Relaxed surfaces of C48Li19Ga8 (P-3m1)

Miller indices refer to the conventional cell with roughly a = 4.3 Å, c = 47.8 Å. A slab's termination, or an adsorbate's site, needn't be the most stable one. Unless it was free, the lattice is the bulk crystal's, which may come from another functional.

A (01-13) slab (144 C, 24 Ga and 57 Li atoms), relaxed in r2SCAN+rVV10 with the first 83 atoms held:
225
Lattice="4.2979 0 0 -2.149 48.9344 0 0 0 24.9277" pbc="T T F"
Li 0 28.954 10.437
Li 2.149 33.565 10.63
C -0.717 44.35 10.65
C 0.717 44.35 10.65
C 1.432 6.283 10.654
C 2.866 6.283 10.654
Li 0 17.068 10.674
Li 2.149 21.679 10.867
C 0.717 10.091 11.033
C 3.581 10.091 11.033
Li 0 26.405 11.034
C -1.432 48.193 11.025
C 1.432 48.193 11.025
C -1.432 37.015 11.096
C 1.432 37.015 11.096
Li 2.149 31.087 11.211
C 1.433 13.901 11.415
C 2.865 13.901 11.415
Li 0 46.418 11.441
C 1.433 2.723 11.487
C 2.865 2.723 11.487
Ga 2.149 18.862 11.528
C -0.717 40.825 11.476
C 0.717 40.825 11.476
Ga 0 23.663 11.677
Li 0 12.137 11.829
Ga 2.149 28.407 11.839
C 0.717 6.565 11.86
C 3.581 6.565 11.86
C -1.434 44.634 11.859
C 1.434 44.634 11.859
Ga 0 33.183 11.994
C 1.434 10.374 12.243
C 2.864 10.374 12.243
Li 2.149 16.134 12.167
C -0.716 48.476 12.232
C 0.716 48.476 12.232
Li 0 20.99 12.303
C -0.716 37.298 12.303
C 0.716 37.298 12.303
Li 0 42.873 12.271
Li 2.149 25.741 12.464
C 0.716 14.184 12.624
C 3.582 14.184 12.624
Li 0 30.492 12.625
C 0.716 3.007 12.695
C 3.582 3.007 12.695
Li 0 8.609 12.656
C -1.434 41.108 12.685
C 1.434 41.108 12.685
Li 2.149 35.348 12.761
Ga 0 18.3 12.934
C 1.434 6.849 13.069
C 2.864 6.849 13.069
Ga 2.149 23.075 13.089
Li 0 39.345 13.098
C -0.717 44.917 13.068
C 0.717 44.917 13.068
Ga 0 27.82 13.251
Ga 2.149 32.621 13.4
C -1.433 48.759 13.441
C 1.433 48.759 13.441
Li 0 5.065 13.487
C 0.717 10.657 13.451
C 3.581 10.657 13.451
C -1.433 37.581 13.512
C 1.433 37.581 13.512
Li 2.149 20.396 13.717
C 1.432 14.467 13.832
C 2.866 14.467 13.832
C 1.432 3.29 13.903
C 2.866 3.29 13.903
Li 0 25.077 13.894
C -0.717 41.392 13.894
C 0.717 41.392 13.894
Li 2.149 29.803 14.061
C 0.717 7.132 14.278
C 3.581 7.132 14.278
Li 2.149 17.918 14.297
Li 0 34.414 14.254
C -1.432 45.2 14.274
C 1.432 45.2 14.274
Li 0 22.529 14.491
Li 2.149 7.783 6.124
Li 2.149 16.657 6.659
Li 2.149 11.663 6.792
Li 0 21.733 6.81
Li 2.149 27.061 6.83
Li 2.149 37.846 6.898
C 0.658 6.383 7.003
C 3.64 6.383 7.003
Li 0 30.515 7.336
Li 2.149 44.981 7.257
C 1.496 9.529 7.425
C 2.802 9.529 7.425
Li 2.149 19.571 7.395
Li 0 33.992 7.546
C -0.66 36.2 7.529
C 0.66 36.2 7.529
Li 2.149 42.052 7.531
C -0.652 46.735 7.691
C 0.652 46.735 7.691
C 0.678 12.89 7.846
C 3.62 12.89 7.846
Ga 0 17.656 7.878
C 0.622 1.904 7.974
C 3.676 1.904 7.974
C -1.494 39.784 7.967
C 1.494 39.784 7.967
C 1.432 6.182 8.183
C 2.865 6.182 8.183
Ga 2.149 22.185 8.174
Ga 0 27.626 8.213
Li 0 14.995 8.307
C -0.679 43.534 8.328
C 0.679 43.534 8.328
Li 0 24.97 8.363
Ga 2.149 31.97 8.363
C 0.705 9.661 8.609
C 3.593 9.661 8.609
C -1.437 36.412 8.717
C 1.437 36.412 8.717
C -1.438 47.333 8.708
C 1.438 47.333 8.708
Li 2.149 29.396 8.793
C 1.431 13.297 8.999
C 2.867 13.297 8.999
C 1.449 2.154 9.079
C 2.849 2.154 9.079
C -0.706 40.135 9.109
C 0.706 40.135 9.109
Ga 2.149 17.608 9.237
Li 2.149 4.303 9.423
C 0.718 6.163 9.423
C 3.58 6.163 9.423
Ga 0 22.46 9.453
C -1.429 43.95 9.473
C 1.429 43.95 9.473
Ga 2.149 26.944 9.566
Li 0 19.703 9.657
Ga 0 32.001 9.712
C 1.434 9.851 9.816
C 2.864 9.851 9.816
C -0.718 47.828 9.838
C 0.718 47.828 9.838
C -0.714 36.714 9.904
C 0.714 36.714 9.904
Li 2.149 24.229 10.123
C 0.718 13.617 10.198
C 3.58 13.617 10.198
C 0.712 2.45 10.285
C 3.586 2.45 10.285
C -1.436 40.487 10.281
C 1.436 40.487 10.281
C 1.437 0.098 14.643
C 2.861 0.098 14.643
C 1.436 10.996 14.647
C 2.862 10.996 14.647
C -0.718 37.865 14.73
C 0.718 37.865 14.73
Li 2.149 27.253 14.805
C 0.714 14.769 15.024
C 3.584 14.769 15.024
C 0.718 3.654 15.09
C 3.58 3.654 15.09
C -1.434 41.632 15.112
C 1.434 41.632 15.112
Ga 0 19.481 15.216
Li 0 31.779 15.271
Ga 2.149 24.538 15.362
C 1.429 7.533 15.455
C 2.869 7.533 15.455
Ga 0 29.023 15.474
C -0.718 45.319 15.505
C 0.718 45.319 15.505
Li 2.149 47.179 15.505
Ga 2.149 33.874 15.691
C 0.7 0.394 15.848
C 3.598 0.394 15.848
C 0.706 11.347 15.818
C 3.592 11.347 15.818
C -1.431 38.186 15.928
C 1.431 38.186 15.928
Li 2.149 22.086 16.135
C 1.438 4.149 16.22
C 2.86 4.149 16.22
C 1.437 15.07 16.211
C 2.861 15.07 16.211
C -0.705 41.822 16.319
C 0.705 41.822 16.319
C 0.679 7.949 16.599
C 3.619 7.949 16.599
Ga 2.149 19.512 16.565
Li 0 26.512 16.565
Li 0 36.487 16.621
Ga 0 23.856 16.714
C -1.432 45.3 16.745
C 1.432 45.3 16.745
Ga 2.149 29.297 16.754
C 1.527 0.645 16.953
C 2.771 0.645 16.953
C 1.494 11.698 16.961
C 2.804 11.698 16.961
Ga 0 33.827 17.049
C -0.678 38.592 17.082
C 0.678 38.592 17.082
C 0.652 4.747 17.237
C 3.646 4.747 17.237
Li 2.149 9.431 17.396
C -0.66 15.282 17.398
C 0.66 15.282 17.398
Li 0 17.49 17.382
Li 2.149 31.912 17.532
C -1.496 41.954 17.502
C 1.496 41.954 17.502
Li 0 20.968 17.592
Li 2.149 6.501 17.67
C -0.658 45.1 17.925
C 0.658 45.1 17.925
Li 2.149 13.636 18.03
Li 2.149 24.422 18.098
Li 0 29.749 18.118
Li 2.149 39.82 18.136
Li 2.149 34.825 18.269
Li 2.149 43.699 18.804

A (01-13) slab (144 C, 24 Ga and 57 Li atoms), relaxed in r2SCAN+rVV10 with the first 82 atoms held:
225
Lattice="4.2979 0 0 -2.149 48.9344 0 0 0 24.7381" pbc="T T F"
Li 0 28.954 10.46
C 1.432 6.283 10.678
C 2.866 6.283 10.678
Li 0 17.068 10.697
Li 2.149 33.565 10.654
C -0.717 44.35 10.674
C 0.717 44.35 10.674
Li 2.149 21.679 10.891
C -1.432 48.193 11.048
C 1.432 48.193 11.048
C 0.717 10.091 11.057
C 3.581 10.091 11.057
Li 0 26.405 11.058
C -1.432 37.015 11.12
C 1.432 37.015 11.12
Li 2.149 31.087 11.235
C 1.433 13.901 11.439
C 2.865 13.901 11.439
C 1.433 2.723 11.51
C 2.865 2.723 11.51
C -0.717 40.825 11.5
C 0.717 40.825 11.5
Li 0 46.418 11.464
Ga 2.149 18.862 11.551
Ga 0 23.663 11.7
C 0.717 6.565 11.883
C 3.581 6.565 11.883
Li 0 12.137 11.853
Ga 2.149 28.407 11.863
C -1.434 44.634 11.883
C 1.434 44.634 11.883
Ga 0 33.183 12.018
Li 2.149 16.134 12.19
C 1.434 10.374 12.266
C 2.864 10.374 12.266
Li 0 20.99 12.327
C -0.716 37.298 12.327
C 0.716 37.298 12.327
Li 0 42.873 12.295
C -0.716 48.476 12.256
C 0.716 48.476 12.256
Li 2.149 25.741 12.488
C 0.716 14.184 12.648
C 3.582 14.184 12.648
Li 0 30.492 12.648
C 0.716 3.007 12.719
C 3.582 3.007 12.719
Li 0 8.609 12.68
C -1.434 41.108 12.709
C 1.434 41.108 12.709
Li 2.149 35.348 12.785
Ga 0 18.3 12.957
C 1.434 6.849 13.092
C 2.864 6.849 13.092
Ga 2.149 23.075 13.112
Li 0 39.345 13.122
C -0.717 44.917 13.092
C 0.717 44.917 13.092
Ga 0 27.82 13.275
Ga 2.149 32.621 13.424
Li 0 5.065 13.511
C 0.717 10.657 13.475
C 3.581 10.657 13.475
C -1.433 37.581 13.536
C 1.433 37.581 13.536
C -1.433 48.759 13.465
C 1.433 48.759 13.465
Li 2.149 20.396 13.74
C 1.432 3.29 13.927
C 2.866 3.29 13.927
C 1.432 14.467 13.855
C 2.866 14.467 13.855
Li 0 25.077 13.917
C -0.717 41.392 13.918
C 0.717 41.392 13.918
Li 2.149 29.803 14.084
C 0.717 7.132 14.301
C 3.581 7.132 14.301
Li 2.149 17.918 14.321
Li 0 34.414 14.278
C -1.432 45.2 14.297
C 1.432 45.2 14.297
Li 0 36.39 5.705
Li 2.149 7.778 6.161
Li 2.149 41.358 6.52
Li 2.149 45.515 6.626
Li 2.149 16.631 6.704
Li 2.149 11.657 6.826
Li 0 21.764 6.823
Li 2.149 27.034 6.86
C 0.659 6.375 7.024
C 3.639 6.375 7.024
Li 2.149 37.868 7.082
C -1.492 43.311 7.173
C 1.492 43.311 7.173
Li 2.149 19.567 7.337
Li 0 30.617 7.333
C 1.496 9.523 7.45
C 2.802 9.523 7.45
C -0.695 36.377 7.495
C 0.695 36.377 7.495
C -0.659 46.877 7.635
C 0.659 46.877 7.635
C 0.679 12.887 7.871
C 3.619 12.887 7.871
Ga 0 17.652 7.892
C 0.623 1.943 7.986
C 3.675 1.943 7.986
Li 0 34.2 8.002
C -1.489 39.855 7.963
C 1.489 39.855 7.963
C 1.432 6.18 8.206
C 2.866 6.18 8.206
Ga 2.149 22.158 8.2
Ga 0 27.622 8.233
Li 0 14.988 8.323
Li 0 24.966 8.346
C -0.708 43.668 8.312
C 0.708 43.668 8.312
Ga 2.149 32.039 8.365
C 0.705 9.657 8.633
C 3.593 9.657 8.633
C -1.424 36.424 8.728
C 1.424 36.424 8.728
C -1.438 47.397 8.707
C 1.438 47.397 8.707
Li 2.149 29.441 8.795
C 1.431 13.298 9.022
C 2.867 13.298 9.022
C 1.448 2.174 9.098
C 2.85 2.174 9.098
C -0.707 40.153 9.126
C 0.707 40.153 9.126
Ga 2.149 17.672 9.246
Li 2.149 4.312 9.438
C 0.718 6.165 9.446
C 3.58 6.165 9.446
Ga 0 22.459 9.476
C -1.435 44.011 9.48
C 1.435 44.011 9.48
Li 0 19.724 9.628
Ga 2.149 26.979 9.594
C 1.434 9.849 9.84
C 2.864 9.849 9.84
Ga 0 31.986 9.76
C -0.717 36.706 9.929
C 0.717 36.706 9.929
C -0.718 47.844 9.855
C 0.718 47.844 9.855
Li 2.149 24.234 10.114
C 0.718 13.618 10.221
C 3.58 13.618 10.221
C 0.712 2.456 10.307
C 3.586 2.456 10.307
C -1.434 40.492 10.301
C 1.434 40.492 10.301
C 1.436 10.996 14.671
C 2.862 10.996 14.671
Li 2.149 27.21 14.659
C -0.714 48.921 14.681
C 0.714 48.921 14.681
C -0.718 37.861 14.754
C 0.718 37.861 14.754
Li 0 22.322 14.922
C 0.713 14.767 15.047
C 3.585 14.767 15.047
Li 0 31.844 14.989
C 0.718 3.641 15.117
C 3.58 3.641 15.117
C -1.435 41.639 15.133
C 1.435 41.639 15.133
Ga 0 19.402 15.234
Ga 2.149 24.473 15.352
C 1.429 7.531 15.479
C 2.869 7.531 15.479
Ga 0 29.23 15.521
C -0.708 45.417 15.499
C 0.708 45.417 15.499
C 0.706 11.348 15.842
C 3.592 11.348 15.842
Ga 2.149 33.95 15.789
C 0.71 0.07 15.906
C 3.587 0.07 15.906
C -1.431 38.193 15.946
C 1.431 38.193 15.946
C 1.438 4.13 16.249
C 2.86 4.13 16.249
C 1.436 15.068 16.236
C 2.862 15.068 16.236
Li 0 26.73 16.189
C -0.706 41.863 16.33
C 0.706 41.863 16.33
Ga 2.149 19.979 16.424
C 0.679 7.946 16.624
C 3.619 7.946 16.624
C -1.49 45.559 16.691
C 1.49 45.559 16.691
Ga 0 24.198 16.803
Ga 2.149 28.649 16.843
Ga 0 33.635 16.945
Li 0 36.437 16.902
C 1.494 11.701 16.984
C 2.804 11.701 16.984
Li 2.149 31.419 17.007
C 1.5 0.028 17.087
C 2.798 0.028 17.087
C -0.677 38.639 17.083
C 0.677 38.639 17.083
C 0.652 4.73 17.266
C 3.646 4.73 17.266
Li 0 17.421 17.343
Li 2.149 22.651 17.275
Li 2.149 9.43 17.418
C -0.662 15.273 17.426
C 0.662 15.273 17.426
C -1.495 42.09 17.499
C 1.495 42.09 17.499
Li 0 20.856 17.62
Li 2.149 6.491 17.683
Li 2.149 47.457 17.749
Li 2.149 25.765 17.792
Li 2.149 13.637 18.063
Li 2.149 39.904 18.119
Li 2.149 44.08 18.146
Li 0 28.966 18.275

A (10-11) slab (144 C, 24 Ga and 57 Li atoms), relaxed in r2SCAN+rVV10 with the first 99 atoms held:
225
Lattice="4.2979 0 0 2.149 47.7886 0 0 0 27.4108" pbc="T T F"
C 0.717 8.4 11.306
C 3.581 8.4 11.306
Ga 4.298 25.201 11.375
C 3.583 41.935 11.438
C 5.013 41.935 11.438
C 0.717 12.012 11.589
C 3.581 12.012 11.589
Li 4.298 27.938 11.589
Li 2.149 43.762 11.581
C 3.581 45.58 11.723
C 5.015 45.58 11.723
Ga 4.298 30.693 11.804
Ga 2.149 15.936 11.896
C 1.432 1.049 11.977
C 2.866 1.049 11.977
Li 4.298 2.867 12.119
Li 2.149 18.691 12.111
C 2.866 34.617 12.111
C 5.73 34.617 12.111
C 1.434 4.694 12.262
C 2.864 4.694 12.262
Ga 2.149 21.428 12.325
Li 4.298 6.496 12.403
C 2.866 38.229 12.394
C 5.73 38.229 12.394
C 1.434 8.304 12.544
C 2.864 8.304 12.544
Li 2.149 24.236 12.544
Li 4.298 10.109 12.685
Li 2.149 26.846 12.748
C 2.866 41.838 12.676
C 5.73 41.838 12.676
C 1.433 11.915 12.826
C 2.865 11.915 12.826
Ga 2.149 29.731 12.974
C 2.865 45.483 12.959
C 5.731 45.483 12.959
Li 4.298 15.158 13.08
C 0.716 0.953 13.214
C 3.582 0.953 13.214
Li 2.149 32.524 13.192
Li 4.298 17.696 13.278
C 3.582 34.52 13.347
C 5.014 34.52 13.347
C 0.717 4.597 13.5
C 3.581 4.597 13.5
Ga 4.298 20.44 13.492
C 3.581 38.132 13.629
C 5.015 38.132 13.629
Li 4.298 23.17 13.705
C 0.717 8.207 13.782
C 3.581 8.207 13.782
Ga 4.298 25.899 13.919
C 3.581 41.742 13.911
C 5.015 41.742 13.911
C 0.716 11.819 14.064
C 3.582 11.819 14.064
Li 4.298 28.643 14.133
Li 2.149 13.816 14.219
C 3.582 45.386 14.197
C 5.014 45.386 14.197
Li 4.298 31.181 14.331
Ga 2.149 16.608 14.437
C 1.433 0.856 14.452
C 2.865 0.856 14.452
C 2.865 34.424 14.585
C 5.731 34.424 14.585
C 1.432 4.501 14.735
C 2.866 4.501 14.735
Li 2.149 19.494 14.663
Li 4.298 36.23 14.726
Li 2.149 22.103 14.867
C 2.864 38.035 14.867
C 5.732 38.035 14.867
C 1.432 8.11 15.017
C 2.866 8.11 15.017
Li 4.298 39.843 15.008
Ga 2.149 24.911 15.086
C 2.864 41.645 15.149
C 5.732 41.645 15.149
C 1.432 11.722 15.3
C 2.866 11.722 15.3
Li 2.149 27.648 15.3
Li 4.298 43.472 15.292
C 2.866 45.29 15.434
C 5.73 45.29 15.434
Ga 2.149 30.403 15.515
Ga 4.298 15.646 15.607
C 0.717 0.759 15.688
C 3.581 0.759 15.688
Li 2.149 2.577 15.83
Li 4.298 18.401 15.822
C 3.581 34.327 15.822
C 5.015 34.327 15.822
C 0.715 4.404 15.973
C 3.583 4.404 15.973
Ga 4.298 21.138 16.036
C 3.581 37.939 16.105
C 5.015 37.939 16.105
Li 2.149 4.075 6.284
Li 2.149 7.647 6.586
C 1.504 2.284 7.292
C 2.794 2.284 7.292
Li 2.149 11.403 7.251
Li 2.149 15.086 7.315
C 1.487 5.816 7.495
C 2.811 5.816 7.495
C 1.488 9.399 7.791
C 2.81 9.399 7.791
Li 4.298 19.692 7.775
C 1.467 13.356 8.222
C 2.83 13.356 8.222
Ga 4.298 17.119 8.216
C 0.705 1.857 8.384
C 3.592 1.857 8.384
Li 4.298 33.683 8.388
C 0.709 5.452 8.637
C 3.589 5.452 8.637
Li 4.298 24.881 8.676
Ga 4.298 22.134 8.767
C 0.708 9 8.922
C 3.59 9 8.922
Li 4.298 14.653 8.92
Li 4.298 27.825 8.855
Li 2.149 36.433 8.941
Li 2.149 40.197 9.024
C 0.721 12.622 9.207
C 3.577 12.622 9.207
Ga 4.298 30.714 9.319
Li 2.149 17.841 9.454
C 1.433 1.497 9.551
C 2.865 1.497 9.551
Ga 2.149 20.945 9.561
C 2.848 34.452 9.651
C 5.748 34.452 9.651
C 1.433 5.132 9.814
C 2.865 5.132 9.814
Li 2.149 32.372 9.796
Li 2.149 23.606 9.911
C 2.809 38.274 9.975
C 5.787 38.274 9.975
C 1.434 8.657 10.091
C 2.864 8.657 10.091
Ga 2.149 26.305 10.141
Li 2.149 29.308 10.323
C 2.805 41.838 10.256
C 5.791 41.838 10.256
C 1.434 12.232 10.381
C 2.864 12.232 10.381
Li 4.298 19.69 10.614
C 2.784 45.687 10.569
C 5.812 45.687 10.569
C 0.713 1.218 10.753
C 3.585 1.218 10.753
Ga 4.298 16.755 10.76
C 3.574 34.626 10.88
C 5.022 34.626 10.88
C 0.715 4.868 11.024
C 3.583 4.868 11.024
C 3.59 38.272 11.174
C 5.006 38.272 11.174
Li 4.298 22.383 11.283
Li 4.298 23.957 16.128
C 0.708 8.067 16.237
C 3.59 8.067 16.237
C 3.583 41.471 16.386
C 5.013 41.471 16.386
C 0.724 11.713 16.531
C 3.574 11.713 16.531
Ga 4.298 29.584 16.65
C 3.585 45.121 16.658
C 5.011 45.121 16.658
C 1.514 0.652 16.841
C 2.784 0.652 16.841
Li 4.298 26.649 16.797
C 2.864 34.107 17.03
C 5.732 34.107 17.03
Li 2.149 17.032 17.088
C 1.493 4.501 17.155
C 2.805 4.501 17.155
Ga 2.149 20.034 17.269
C 2.864 37.682 17.32
C 5.732 37.682 17.32
C 1.489 8.065 17.436
C 2.809 8.065 17.436
Li 2.149 22.733 17.5
Li 2.149 13.967 17.615
C 2.865 41.207 17.597
C 5.731 41.207 17.597
C 1.45 11.887 17.76
C 2.848 11.887 17.76
Ga 2.149 25.394 17.85
C 2.865 44.842 17.86
C 5.731 44.842 17.86
Li 2.149 28.498 17.957
Ga 4.298 15.625 18.092
C 3.577 33.717 18.203
C 5.019 33.717 18.203
Li 2.149 6.142 18.387
Li 2.149 9.906 18.47
Li 4.298 31.686 18.491
C 3.59 37.339 18.489
C 5.006 37.339 18.489
Li 4.298 18.514 18.556
Ga 4.298 24.205 18.644
Li 4.298 21.458 18.735
C 3.589 40.887 18.774
C 5.007 40.887 18.774
Li 4.298 12.656 19.023
C 3.592 44.482 19.027
C 5.003 44.482 19.027
Ga 4.298 29.22 19.195
C 2.83 32.983 19.189
C 5.765 32.983 19.189
Li 4.298 26.647 19.636
C 2.81 36.94 19.62
C 5.786 36.94 19.62
C 2.811 40.523 19.916
C 5.785 40.523 19.916
Li 2.149 31.253 20.095
C 2.794 44.055 20.118
C 5.802 44.055 20.118
Li 2.149 34.936 20.16
Li 2.149 38.692 20.825
Li 2.149 42.264 21.126
